Relaxed structures: Sn(100) on SiO2(100) (rutile structure)

The metal film is strained to fit the substrate, and the learned potential PET-MAD placed it. DFT then relaxed the substrate's upper half and the film's two nearest planes, with the rest of the film rigid.

The strained film alone (32 Sn atoms), relaxed in r2SCAN+rVV10:
32
Lattice="-4.1754 -5.3358 0 8.3508 -8.0037 0 0 0 30.777" pbc="T T F"
Sn 0.405 -9.666 16.739
Sn 3.853 -7.304 16.748
Sn 0.72 -6.631 16.737
Sn 3.559 -10.346 16.757
Sn 6.974 -7.963 16.834
Sn -2.422 -5.953 16.787
Sn 1.434 -3.653 16.767
Sn -1.673 -2.99 16.793
Sn 2.042 -10.021 19.428
Sn 5.326 -7.611 19.447
Sn 2.202 -6.946 19.421
Sn -0.904 -6.281 19.441
Sn 3.098 -4.021 19.426
Sn 5.169 -10.682 19.457
Sn -0.033 -3.348 19.453
Sn 0.139 -0.278 19.474
Sn 3.041 -10.234 22.362
Sn 7.478 -8.066 22.362
Sn 4.346 -7.399 22.362
Sn 1.215 -6.732 22.362
Sn -1.917 -6.065 22.362
Sn 4.085 -4.231 22.362
Sn 0.954 -3.564 22.362
Sn -2.178 -2.897 22.362
Sn 5.39 -10.734 25.296
Sn 2.258 -10.067 25.296
Sn 5.129 -7.566 25.296
Sn 1.997 -6.899 25.296
Sn -1.134 -6.232 25.296
Sn 3.302 -4.065 25.296
Sn 0.171 -3.398 25.296
Sn -0.09 -0.229 25.296

The substrate's slab alone (56 O and 28 Si atoms), relaxed in r2SCAN+rVV10:
84
Lattice="-4.1754 -5.3358 0 8.3508 -8.0037 0 0 0 30.777" pbc="T T F"
O 4.752 -12.007 5.5
O 0.577 -9.339 5.5
O 4.752 -9.339 5.5
O 0.577 -6.671 5.5
O 4.752 -6.671 5.5
O 0.577 -4.003 5.5
O 0.577 -1.335 5.5
Si 4.276 -10.673 6.406
Si 0.1 -8.005 6.406
Si 4.276 -8.005 6.406
Si -4.075 -5.337 6.406
Si 0.1 -5.337 6.406
Si 4.276 -5.337 6.406
Si 0.1 -2.669 6.406
O 3.252 -12.006 7.15
O 3.252 -9.338 7.15
O -0.924 -6.67 7.15
O 3.252 -6.67 7.15
O -0.924 -4.002 7.15
O 3.252 -4.002 7.15
O -0.924 -1.334 7.15
O 5.412 -10.672 7.694
O 1.236 -8.004 7.694
O 5.412 -8.004 7.694
O -2.939 -5.336 7.694
O 1.236 -5.336 7.694
O 5.412 -5.336 7.694
O 1.236 -2.668 7.694
Si 2.095 -9.338 8.477
Si 6.271 -9.338 8.477
Si -2.08 -6.67 8.477
Si 2.095 -6.67 8.477
Si 6.271 -6.67 8.477
Si -2.08 -4.002 8.477
Si 2.095 -4.002 8.477
O 2.899 -10.672 9.29
O -1.277 -8.004 9.29
O 2.899 -8.004 9.29
O 7.074 -8.004 9.29
O -1.277 -5.336 9.29
O 2.899 -5.336 9.29
O -1.277 -2.668 9.29
O 4.99 -12.006 9.773
O 0.814 -9.338 9.773
O 4.99 -9.338 9.773
O 0.814 -6.67 9.773
O 4.99 -6.67 9.773
O 0.814 -4.002 9.773
O 0.814 -1.334 9.773
Si 4.181 -10.672 10.579
Si 0.005 -8.004 10.579
Si 4.181 -8.004 10.579
Si -4.17 -5.336 10.579
Si 0.006 -5.336 10.579
Si 4.181 -5.336 10.579
Si 0.006 -2.668 10.579
O 3.317 -12.006 11.358
O 3.317 -9.338 11.358
O -0.858 -6.67 11.358
O 3.317 -6.67 11.358
O -0.858 -4.002 11.358
O 3.317 -4.002 11.358
O -0.858 -1.334 11.358
O 5.333 -10.672 11.91
O 1.158 -8.004 11.91
O 5.333 -8.004 11.91
O -3.018 -5.336 11.91
O 1.158 -5.336 11.91
O 5.333 -5.336 11.91
O 1.158 -2.668 11.91
Si 2.184 -9.338 12.65
Si 6.36 -9.338 12.65
Si -1.991 -6.67 12.65
Si 2.184 -6.67 12.65
Si 6.36 -6.67 12.65
Si -1.991 -4.002 12.65
Si 2.184 -4.002 12.65
O 2.665 -10.671 13.554
O 2.665 -8.004 13.554
O 6.84 -8.004 13.554
O -1.511 -5.336 13.554
O 2.665 -5.336 13.554
O -1.511 -2.668 13.554
O 2.665 -2.668 13.554

The strained film alone (32 Sn atoms), relaxed in r2SCAN+rVV10:
32
Lattice="-4.1754 -5.3358 0 8.3508 -8.0037 0 0 0 30.777" pbc="T T F"
Sn 3.596 -10.454 16.066
Sn 7.031 -8.084 16.069
Sn 3.899 -7.417 16.069
Sn 0.768 -6.75 16.069
Sn -2.364 -6.083 16.069
Sn 4.639 -4.452 16.066
Sn 1.508 -3.785 16.066
Sn -1.624 -3.118 16.066
Sn 5.234 -10.807 18.735
Sn 2.102 -10.14 18.735
Sn 5.395 -7.735 18.735
Sn 2.263 -7.068 18.735
Sn -0.868 -6.401 18.735
Sn 3.146 -4.138 18.735
Sn 0.015 -3.471 18.735
Sn 0.176 -0.399 18.735
Sn 3.098 -10.355 21.649
Sn 7.535 -8.188 21.649
Sn 4.403 -7.521 21.649
Sn 1.272 -6.854 21.649
Sn -1.86 -6.187 21.649
Sn 4.142 -4.353 21.649
Sn 1.011 -3.686 21.649
Sn -2.121 -3.019 21.649
Sn 5.447 -10.856 24.583
Sn 2.316 -10.189 24.583
Sn 5.186 -7.688 24.583
Sn 2.055 -7.021 24.583
Sn -1.077 -6.354 24.583
Sn 3.36 -4.186 24.583
Sn 0.228 -3.519 24.583
Sn -0.033 -0.351 24.583
